Relaxed crystal structures

TaFeB (Pnma), relaxed in r2SCAN:
{"group": "Pnma", "cell": {"a": 5.931, "b": 3.203, "c": 7.033}, "sites": [["Ta", "4c", 0.036, 0.25, 0.1739], ["Fe", "4c", 0.1371, 0.25, 0.5566], ["B", "4c", 0.2602, 0.25, 0.8687]]}

VFeB (Pnma), relaxed in r2SCAN:
{"group": "Pnma", "cell": {"a": 5.692, "b": 3.021, "c": 6.73}, "sites": [["V", "4c", 0.0343, 0.25, 0.1698], ["Fe", "4c", 0.1427, 0.25, 0.5601], ["B", "4c", 0.2589, 0.25, 0.8647]]}
